Relaxed structures from a DFT study of Re on Ir's site at the 1/2⟨110⟩ 60° dislocation in Ir (Fm-3m)

They can include metastable forms and reference structures, such as a clean host or a free molecule. Learned potentials proposed many of the starting structures, and made any amorphous part.

The defect in the dipole's cell (Ir629Re), relaxed in PBEsol with the first 426 atoms held:
630
Lattice="41.2196 0 -0.6772 1.2199 26.5685 0.7014 0 0 8.1259" pbc="T T T"
Ir 22.82 5.698 -0.175
Ir 34.148 7.5 -0.118
Ir 38.822 7.468 -0.115
Ir 29.502 7.641 -0.119
Ir 24.94 7.872 -0.109
Ir 20.484 8.04 -0.073
Ir 35.735 9.694 -0.085
Ir 40.367 9.702 -0.11
Ir 31.114 9.81 -0.072
Ir 26.536 10.019 -0.053
Ir 37.292 11.902 -0.063
Ir 16.011 7.983 0.024
Ir 21.998 10.23 -0.01
Ir 32.693 11.983 -0.032
Ir 28.119 12.183 -0.007
Ir 23.564 12.403 0.025
Ir 17.475 10.246 0.074
Ir 19.005 12.484 0.07
Ir 25.146 14.57 0.064
Ir 15.953 14.682 0.139
Ir 20.551 14.695 0.09
Ir 22.118 16.889 0.12
Ir 12.946 10.178 0.213
Ir 14.444 12.432 0.158
Ir 11.351 14.57 0.23
Ir 23.715 19.074 0.159
Ir 11.497 7.925 0.259
Ir 9.859 12.287 0.304
Ir 8.376 9.992 0.387
Ir 5.27 12.09 0.448
Ir 6.76 14.384 0.36
Ir 3.665 16.476 0.445
Ir 2.274 7.549 0.544
Ir 6.922 7.704 0.468
Ir 3.773 9.811 0.503
Ir 2.172 14.21 0.516
Ir 2.463 0.949 0.604
Ir 3.997 3.19 0.607
Ir 0.762 5.301 0.563
Ir 5.506 5.436 0.586
Ir 0.671 11.952 0.553
Ir 7.292 1.122 0.678
Ir 8.803 3.365 0.669
Ir 10.305 5.602 0.677
Ir 12.145 1.304 0.775
Ir 17.028 1.386 0.948
Ir 13.699 3.519 0.879
Ir 21.9 1.357 1.022
Ir 18.641 3.585 1.041
Ir 23.597 3.489 1.104
Ir 15.245 5.711 1.092
Ir 39.614 5.263 1.228
Ir 25.317 5.599 1.183
Ir 20.22 5.746 1.175
Ir 36.484 7.469 1.239
Ir 41.159 7.496 1.235
Ir 31.819 7.558 1.235
Ir 27.206 7.746 1.238
Ir 18.258 8.008 1.315
Ir 22.705 7.995 1.259
Ir 33.421 9.737 1.276
Ir 38.051 9.682 1.26
Ir 28.818 9.905 1.289
Ir 24.265 10.141 1.319
Ir 34.992 11.925 1.309
Ir 39.591 11.913 1.266
Ir 30.401 12.073 1.334
Ir 41.104 14.159 1.255
Ir 3.972 20.985 1.343
Ir 19.733 10.259 1.379
Ir 25.842 12.299 1.363
Ir 21.284 12.469 1.398
Ir 27.432 14.466 1.405
Ir 22.851 14.649 1.43
Ir 5.482 23.209 1.39
Ir 6.988 25.452 1.382
Ir 13.752 7.978 1.495
Ir 15.216 10.219 1.49
Ir 16.726 12.467 1.462
Ir 13.652 14.636 1.533
Ir 18.251 14.704 1.465
Ir 24.428 16.827 1.468
Ir 15.171 16.891 1.512
Ir 19.802 16.921 1.481
Ir 12.038 19.034 1.535
Ir 16.707 19.131 1.51
Ir 21.382 19.122 1.511
Ir 8.789 21.141 1.481
Ir 13.537 21.285 1.504
Ir 18.272 21.353 1.531
Ir 10.291 23.387 1.456
Ir 15.081 23.522 1.514
Ir 11.82 25.629 1.454
Ir 12.154 12.372 1.579
Ir 9.054 14.484 1.645
Ir 10.546 16.768 1.584
Ir 7.398 18.868 1.626
Ir 23.007 21.306 1.554
Ir 19.867 23.557 1.579
Ir 16.652 25.742 1.564
Ir 21.483 25.749 1.647
Ir 9.222 7.81 1.74
Ir 10.664 10.097 1.656
Ir 7.565 12.187 1.735
Ir 5.95 16.577 1.71
Ir 6.079 9.893 1.807
Ir 4.466 14.286 1.794
Ir 1.602 3.119 1.934
Ir 3.131 5.362 1.928
Ir 4.603 7.618 1.871
Ir 1.461 9.747 1.895
Ir 2.972 12.011 1.86
Ir 4.875 1.031 1.997
Ir 6.399 3.274 1.99
Ir 7.892 5.521 1.958
Ir 9.719 1.218 2.072
Ir 11.224 3.461 2.081
Ir 14.583 1.353 2.225
Ir 19.468 1.397 2.347
Ir 16.165 3.555 2.34
Ir 12.782 5.647 2.277
Ir 21.138 3.581 2.435
Ir 17.706 5.741 2.507
Ir 22.82 5.698 2.534
Ir 34.148 7.5 2.59
Ir 38.822 7.468 2.594
Ir 29.502 7.641 2.589
Ir 24.94 7.872 2.6
Ir 20.484 8.04 2.636
Ir 35.735 9.694 2.624
Ir 40.367 9.702 2.598
Ir 31.114 9.81 2.636
Ir 37.292 11.902 2.645
Ir 16.011 7.983 2.732
Ir 26.536 10.019 2.656
Ir 21.998 10.23 2.698
Ir 32.693 11.983 2.677
Ir 28.119 12.183 2.702
Ir 23.564 12.403 2.733
Ir 4.559 25.355 2.693
Ir 17.475 10.246 2.783
Ir 19.005 12.484 2.778
Ir 25.146 14.57 2.772
Ir 15.953 14.682 2.848
Ir 20.551 14.695 2.799
Ir 17.486 16.921 2.847
Ir 22.118 16.889 2.828
Ir 6.395 21.055 2.807
Ir 11.166 21.22 2.848
Ir 7.888 23.301 2.78
Ir 12.688 23.464 2.837
Ir 9.407 25.544 2.772
Ir 12.946 10.178 2.922
Ir 14.444 12.432 2.867
Ir 11.351 14.57 2.938
Ir 12.857 16.839 2.896
Ir 9.711 18.96 2.923
Ir 14.371 19.093 2.871
Ir 19.045 19.142 2.863
Ir 23.715 19.074 2.867
Ir 15.905 21.333 2.87
Ir 20.639 21.343 2.898
Ir 17.475 23.554 2.904
Ir 14.233 25.7 2.857
Ir 11.497 7.925 2.968
Ir 9.859 12.287 3.013
Ir 8.244 16.68 2.993
Ir 22.258 23.529 2.953
Ir 19.07 25.762 2.969
Ir 8.376 9.992 3.096
Ir 6.76 14.384 3.069
Ir 5.106 18.754 3.079
Ir 6.922 7.704 3.177
Ir 3.773 9.811 3.212
Ir 5.27 12.09 3.156
Ir 2.172 14.21 3.225
Ir 3.665 16.476 3.154
Ir 2.463 0.949 3.312
Ir 3.997 3.19 3.316
Ir 0.762 5.301 3.272
Ir 5.506 5.436 3.295
Ir 2.274 7.549 3.253
Ir 0.671 11.952 3.262
Ir 7.292 1.122 3.386
Ir 8.803 3.365 3.377
Ir 10.305 5.602 3.386
Ir 12.145 1.304 3.484
Ir 13.699 3.519 3.587
Ir 17.028 1.386 3.657
Ir 21.9 1.357 3.731
Ir 18.641 3.585 3.749
Ir 23.597 3.489 3.813
Ir 15.245 5.711 3.801
Ir 39.614 5.263 3.937
Ir 25.317 5.599 3.892
Ir 20.22 5.746 3.883
Ir 36.484 7.469 3.947
Ir 41.159 7.496 3.944
Ir 31.819 7.558 3.943
Ir 27.206 7.746 3.947
Ir 18.258 8.008 4.023
Ir 22.705 7.995 3.968
Ir 33.421 9.737 3.985
Ir 38.051 9.682 3.968
Ir 28.818 9.905 3.998
Ir 24.265 10.141 4.028
Ir 34.992 11.925 4.018
Ir 39.591 11.913 3.974
Ir 30.401 12.073 4.043
Ir 41.104 14.159 3.963
Ir 19.733 10.259 4.088
Ir 25.842 12.299 4.071
Ir 21.284 12.469 4.106
Ir 27.432 14.466 4.114
Ir 22.851 14.649 4.139
Ir 3.972 20.985 4.051
Ir 5.482 23.209 4.098
Ir 6.988 25.452 4.091
Ir 13.752 7.978 4.203
Ir 15.216 10.219 4.199
Ir 16.726 12.467 4.17
Ir 13.652 14.636 4.241
Ir 18.251 14.704 4.174
Ir 24.428 16.827 4.177
Ir 15.171 16.891 4.221
Ir 19.802 16.921 4.19
Ir 12.038 19.034 4.244
Ir 16.707 19.132 4.218
Ir 21.382 19.122 4.219
Ir 8.789 21.141 4.19
Ir 13.537 21.285 4.213
Ir 18.272 21.353 4.239
Ir 10.291 23.387 4.164
Ir 15.081 23.522 4.222
Ir 11.82 25.629 4.163
Ir 12.154 12.372 4.288
Ir 10.546 16.768 4.292
Ir 7.398 18.868 4.335
Ir 23.007 21.306 4.263
Ir 19.867 23.557 4.287
Ir 16.652 25.742 4.273
Ir 9.222 7.81 4.449
Ir 10.664 10.097 4.365
Ir 7.565 12.187 4.444
Ir 9.054 14.484 4.353
Ir 5.95 16.577 4.419
Ir 21.483 25.749 4.355
Ir 6.079 9.893 4.516
Ir 4.466 14.286 4.503
Ir 1.602 3.119 4.642
Ir 3.131 5.362 4.637
Ir 4.603 7.618 4.579
Ir 1.461 9.747 4.604
Ir 2.972 12.011 4.569
Ir 4.875 1.031 4.705
Ir 6.399 3.274 4.699
Ir 7.892 5.521 4.667
Ir 9.719 1.218 4.78
Ir 11.224 3.461 4.79
Ir 14.583 1.353 4.933
Ir 16.165 3.555 5.048
Ir 12.782 5.647 4.985
Ir 19.468 1.397 5.056
Ir 21.138 3.581 5.144
Ir 17.706 5.741 5.216
Ir 22.82 5.698 5.243
Ir 34.148 7.5 5.299
Ir 38.822 7.468 5.302
Ir 29.502 7.641 5.298
Ir 24.94 7.872 5.308
Ir 20.484 8.04 5.344
Ir 35.735 9.694 5.333
Ir 40.367 9.702 5.307
Ir 31.114 9.81 5.345
Ir 16.011 7.983 5.441
Ir 26.536 10.019 5.365
Ir 21.998 10.23 5.407
Ir 37.292 11.902 5.354
Ir 32.693 11.983 5.385
Ir 28.119 12.183 5.411
Ir 23.564 12.403 5.442
Ir 4.559 25.355 5.402
Ir 17.475 10.246 5.492
Ir 19.005 12.484 5.487
Ir 25.146 14.57 5.481
Ir 20.551 14.695 5.508
Ir 22.118 16.889 5.537
Ir 6.395 21.055 5.516
Ir 7.888 23.301 5.489
Ir 12.688 23.464 5.546
Ir 9.407 25.544 5.481
Ir 12.946 10.178 5.63
Ir 14.444 12.432 5.576
Ir 11.351 14.57 5.647
Ir 15.953 14.682 5.556
Ir 12.857 16.839 5.605
Ir 17.486 16.921 5.556
Ir 9.711 18.96 5.631
Ir 14.371 19.093 5.58
Ir 19.045 19.142 5.572
Ir 23.715 19.074 5.576
Ir 11.166 21.22 5.557
Ir 15.905 21.333 5.579
Ir 20.639 21.343 5.607
Ir 17.475 23.554 5.613
Ir 14.233 25.7 5.565
Ir 11.497 7.925 5.676
Ir 9.859 12.287 5.722
Ir 8.244 16.68 5.702
Ir 22.258 23.529 5.662
Ir 19.07 25.762 5.678
Ir 8.376 9.992 5.804
Ir 6.76 14.384 5.778
Ir 5.106 18.754 5.788
Ir 6.922 7.704 5.885
Ir 3.773 9.811 5.921
Ir 5.27 12.09 5.865
Ir 2.172 14.21 5.933
Ir 3.665 16.476 5.862
Ir 2.463 0.949 6.021
Ir 3.997 3.19 6.024
Ir 0.762 5.301 5.981
Ir 5.506 5.436 6.003
Ir 2.274 7.549 5.961
Ir 0.671 11.952 5.971
Ir 7.292 1.122 6.095
Ir 8.803 3.365 6.086
Ir 10.305 5.602 6.094
Ir 12.145 1.304 6.192
Ir 13.699 3.519 6.296
Ir 17.028 1.386 6.366
Ir 21.9 1.357 6.439
Ir 23.597 3.489 6.521
Ir 18.641 3.585 6.458
Ir 15.245 5.711 6.509
Ir 39.614 5.263 6.645
Ir 25.317 5.599 6.6
Ir 20.22 5.746 6.592
Ir 36.484 7.469 6.656
Ir 41.159 7.496 6.652
Ir 31.819 7.558 6.652
Ir 27.206 7.746 6.655
Ir 18.258 8.008 6.732
Ir 22.705 7.995 6.677
Ir 33.421 9.737 6.694
Ir 38.051 9.682 6.677
Ir 28.818 9.905 6.707
Ir 24.265 10.141 6.737
Ir 34.992 11.925 6.726
Ir 39.591 11.913 6.683
Ir 41.104 14.159 6.672
Ir 19.733 10.259 6.796
Ir 30.401 12.073 6.752
Ir 25.842 12.299 6.78
Ir 21.284 12.469 6.815
Ir 27.432 14.466 6.823
Ir 22.851 14.649 6.848
Ir 3.972 20.985 6.76
Ir 5.482 23.209 6.807
Ir 6.988 25.452 6.799
Ir 13.752 7.978 6.912
Ir 15.216 10.219 6.908
Ir 16.726 12.467 6.879
Ir 18.251 14.704 6.882
Ir 24.428 16.827 6.886
Ir 15.171 16.891 6.929
Ir 19.802 16.921 6.899
Ir 16.707 19.132 6.927
Ir 21.382 19.122 6.928
Ir 8.789 21.141 6.899
Ir 13.537 21.285 6.922
Ir 18.272 21.353 6.948
Ir 10.291 23.387 6.873
Ir 15.081 23.522 6.931
Ir 11.82 25.629 6.871
Ir 12.154 12.372 6.997
Ir 13.652 14.636 6.95
Ir 10.546 16.768 7.001
Ir 7.398 18.868 7.043
Ir 12.038 19.034 6.952
Ir 23.007 21.306 6.971
Ir 19.867 23.557 6.996
Ir 16.652 25.742 6.982
Ir 10.664 10.097 7.074
Ir 9.054 14.484 7.062
Ir 5.95 16.577 7.128
Ir 21.483 25.749 7.064
Ir 9.222 7.81 7.158
Ir 6.079 9.893 7.224
Ir 7.565 12.187 7.153
Ir 4.466 14.286 7.211
Ir 3.131 5.362 7.346
Ir 4.603 7.618 7.288
Ir 1.461 9.747 7.313
Ir 2.972 12.011 7.277
Ir 4.875 1.031 7.414
Ir 1.602 3.119 7.351
Ir 6.399 3.274 7.407
Ir 7.892 5.521 7.376
Ir 9.719 1.218 7.489
Ir 11.224 3.461 7.498
Ir 14.583 1.353 7.642
Ir 12.782 5.647 7.694
Ir 19.468 1.397 7.765
Ir 16.165 3.555 7.757
Ir 21.138 3.581 7.852
Ir 17.706 5.741 7.925
Ir 4.559 25.355 8.11
Ir 6.395 21.055 8.225
Ir 7.888 23.301 8.198
Ir 9.407 25.544 8.19
Ir 12.857 16.839 8.313
Ir 17.486 16.921 8.265
Ir 9.711 18.96 8.34
Ir 14.371 19.093 8.289
Ir 19.045 19.142 8.28
Ir 11.166 21.22 8.266
Ir 15.905 21.333 8.287
Ir 20.639 21.343 8.316
Ir 12.688 23.464 8.254
Ir 17.475 23.554 8.321
Ir 14.233 25.7 8.274
Ir 8.244 16.68 8.411
Ir 22.258 23.529 8.371
Ir 19.07 25.762 8.387
Ir 5.106 18.754 8.497
Ir 34.02 0.874 -0.262
Ir 29.196 1.036 -0.292
Ir 24.336 1.26 -0.314
Ir 38.85 0.854 -0.188
Ir 35.644 3.058 -0.191
Ir 30.854 3.171 -0.224
Ir 26.028 3.374 -0.24
Ir 32.51 5.324 -0.163
Ir 27.738 5.491 -0.171
Ir 40.429 3.069 -0.131
Ir 37.248 5.255 -0.141
Ir 38.823 14.133 -0.053
Ir 40.339 16.378 -0.074
Ir 41.803 18.626 -0.057
Ir 34.265 14.156 0.003
Ir 29.709 14.349 0.037
Ir 35.82 16.355 0.029
Ir 31.286 16.508 0.081
Ir 26.727 16.74 0.108
Ir 32.858 18.647 0.137
Ir 37.303 18.592 0.097
Ir 28.339 18.902 0.158
Ir 35.245 20.873 0.211
Ir 30.187 21.05 0.208
Ir 25.384 21.24 0.206
Ir 40.239 20.885 0.274
Ir 36.794 23.023 0.325
Ir 31.943 23.152 0.271
Ir 27.058 23.379 0.268
Ir 28.739 25.494 0.337
Ir 23.894 25.694 0.314
Ir 38.461 25.208 0.428
Ir 33.609 25.269 0.355
Ir 41.788 23.073 0.469
Ir 36.431 0.844 1.119
Ir 31.604 0.953 1.085
Ir 26.767 1.15 1.052
Ir 33.253 3.099 1.144
Ir 28.447 3.264 1.123
Ir 38.034 3.048 1.188
Ir 34.881 5.275 1.2
Ir 30.131 5.396 1.188
Ir 36.545 14.125 1.335
Ir 38.08 16.357 1.338
Ir 2.134 25.28 1.272
Ir 31.985 14.237 1.375
Ir 33.553 16.398 1.414
Ir 39.545 18.62 1.399
Ir 29.013 16.632 1.451
Ir 35.078 18.566 1.482
Ir 30.618 18.786 1.506
Ir 26.035 18.999 1.514
Ir 32.623 20.929 1.577
Ir 37.771 20.878 1.586
Ir 27.773 21.15 1.564
Ir 34.341 23.037 1.623
Ir 29.457 23.275 1.637
Ir 24.655 23.467 1.614
Ir 36.031 25.22 1.748
Ir 31.169 25.378 1.702
Ir 26.311 25.605 1.681
Ir 39.348 23.041 1.751
Ir 40.914 25.243 1.848
Ir 0.052 0.889 1.905
Ir 1.385 16.41 1.887
Ir 2.838 18.652 1.851
Ir 34.017 0.871 2.447
Ir 29.191 1.037 2.417
Ir 24.336 1.26 2.395
Ir 1.485 20.935 2.429
Ir 38.852 0.856 2.52
Ir 35.643 3.057 2.516
Ir 30.855 3.169 2.487
Ir 26.028 3.374 2.469
Ir 32.51 5.325 2.546
Ir 27.736 5.492 2.538
Ir 40.43 3.07 2.578
Ir 37.247 5.254 2.567
Ir 40.338 16.378 2.635
Ir 38.824 14.133 2.656
Ir 34.265 14.157 2.712
Ir 29.709 14.35 2.745
Ir 35.82 16.354 2.738
Ir 41.804 18.623 2.652
Ir 3.046 23.116 2.666
Ir 31.287 16.508 2.79
Ir 26.727 16.74 2.816
Ir 37.304 18.593 2.801
Ir 32.859 18.645 2.851
Ir 28.339 18.901 2.866
Ir 35.247 20.877 2.934
Ir 30.18 21.051 2.921
Ir 25.383 21.238 2.915
Ir 40.25 20.88 2.985
Ir 36.847 23.023 3.045
Ir 31.897 23.156 2.996
Ir 27.053 23.379 2.978
Ir 28.733 25.498 3.046
Ir 23.892 25.695 3.022
Ir 38.467 25.213 3.137
Ir 33.595 25.27 3.07
Ir 41.794 23.074 3.179
Ir 36.433 0.846 3.831
Ir 31.604 0.95 3.78
Ir 26.767 1.149 3.762
Ir 28.447 3.264 3.832
Ir 38.035 3.048 3.896
Ir 33.252 3.099 3.852
Ir 34.88 5.275 3.909
Ir 30.131 5.396 3.893
Ir 36.545 14.125 4.043
Ir 38.08 16.357 4.047
Ir 2.135 25.281 3.981
Ir 31.985 14.237 4.084
Ir 33.553 16.397 4.123
Ir 39.545 18.618 4.107
Ir 29.013 16.632 4.16
Ir 35.08 18.564 4.177
Ir 30.617 18.786 4.218
Ir 26.035 18.999 4.222
Ir 32.645 20.934 4.268
Ir 37.775 20.871 4.296
Ir 27.772 21.15 4.273
Ir 29.454 23.272 4.334
Ir 24.655 23.467 4.321
Ir 39.344 23.042 4.447
Ir 34.354 23.053 4.404
Ir 36.035 25.224 4.446
Ir 31.166 25.376 4.412
Ir 26.31 25.605 4.392
Ir 0.051 0.888 4.614
Ir 1.384 16.41 4.596
Ir 2.838 18.653 4.56
Ir 40.913 25.243 4.557
Ir 29.195 1.037 5.126
Ir 24.336 1.26 5.104
Ir 1.483 20.934 5.139
Ir 34.021 0.877 5.157
Ir 38.851 0.855 5.228
Ir 35.644 3.058 5.224
Ir 30.855 3.17 5.197
Ir 26.028 3.374 5.178
Ir 27.738 5.491 5.246
Ir 40.43 3.069 5.286
Ir 32.51 5.323 5.255
Ir 37.248 5.255 5.276
Ir 40.338 16.378 5.344
Ir 38.823 14.133 5.364
Ir 34.265 14.156 5.421
Ir 35.821 16.354 5.447
Ir 41.803 18.625 5.362
Ir 3.044 23.116 5.374
Ir 29.709 14.349 5.453
Ir 31.286 16.508 5.499
Ir 26.726 16.74 5.525
Ir 37.304 18.589 5.509
Ir 32.859 18.649 5.563
Ir 28.339 18.901 5.574
Ir 35.247 20.877 5.644
Ir 30.191 21.052 5.633
Ir 25.382 21.24 5.624
Ir 40.24 20.882 5.693
Ir 31.937 23.154 5.712
Ir 27.057 23.379 5.688
Ir 23.894 25.694 5.731
Ir 36.798 23.025 5.766
Ir 38.466 25.212 5.846
Ir 33.609 25.271 5.79
Ir 28.739 25.494 5.756
Ir 41.781 23.073 5.889
Ir 31.614 0.939 6.494
Ir 36.444 0.858 6.54
Ir 26.767 1.149 6.469
Ir 28.448 3.264 6.54
Ir 38.036 3.049 6.605
Ir 33.253 3.097 6.561
Ir 34.88 5.275 6.617
Ir 30.131 5.398 6.603
Ir 2.131 25.278 6.691
Ir 36.545 14.124 6.752
Ir 31.985 14.238 6.793
Ir 33.555 16.402 6.831
Ir 38.08 16.356 6.756
Ir 39.544 18.618 6.817
Ir 29.011 16.628 6.869
Ir 35.083 18.572 6.892
Ir 30.61 18.773 6.922
Ir 26.036 19.001 6.931
Ir 37.774 20.861 7
Ir 32.692 20.951 6.988
Ir 27.778 21.152 6.982
Ir 29.483 23.271 7.047
Ir 24.652 23.467 7.031
Re 34.353 23.035 7.078
Ir 31.16 25.385 7.121
Ir 26.31 25.603 7.099
Ir 39.309 23.042 7.163
Ir 36.014 25.216 7.158
Ir 0.049 0.887 7.323
Ir 1.385 16.41 7.304
Ir 2.838 18.653 7.268
Ir 40.903 25.239 7.265
Ir 1.483 20.937 7.847
Ir 3.049 23.116 8.083
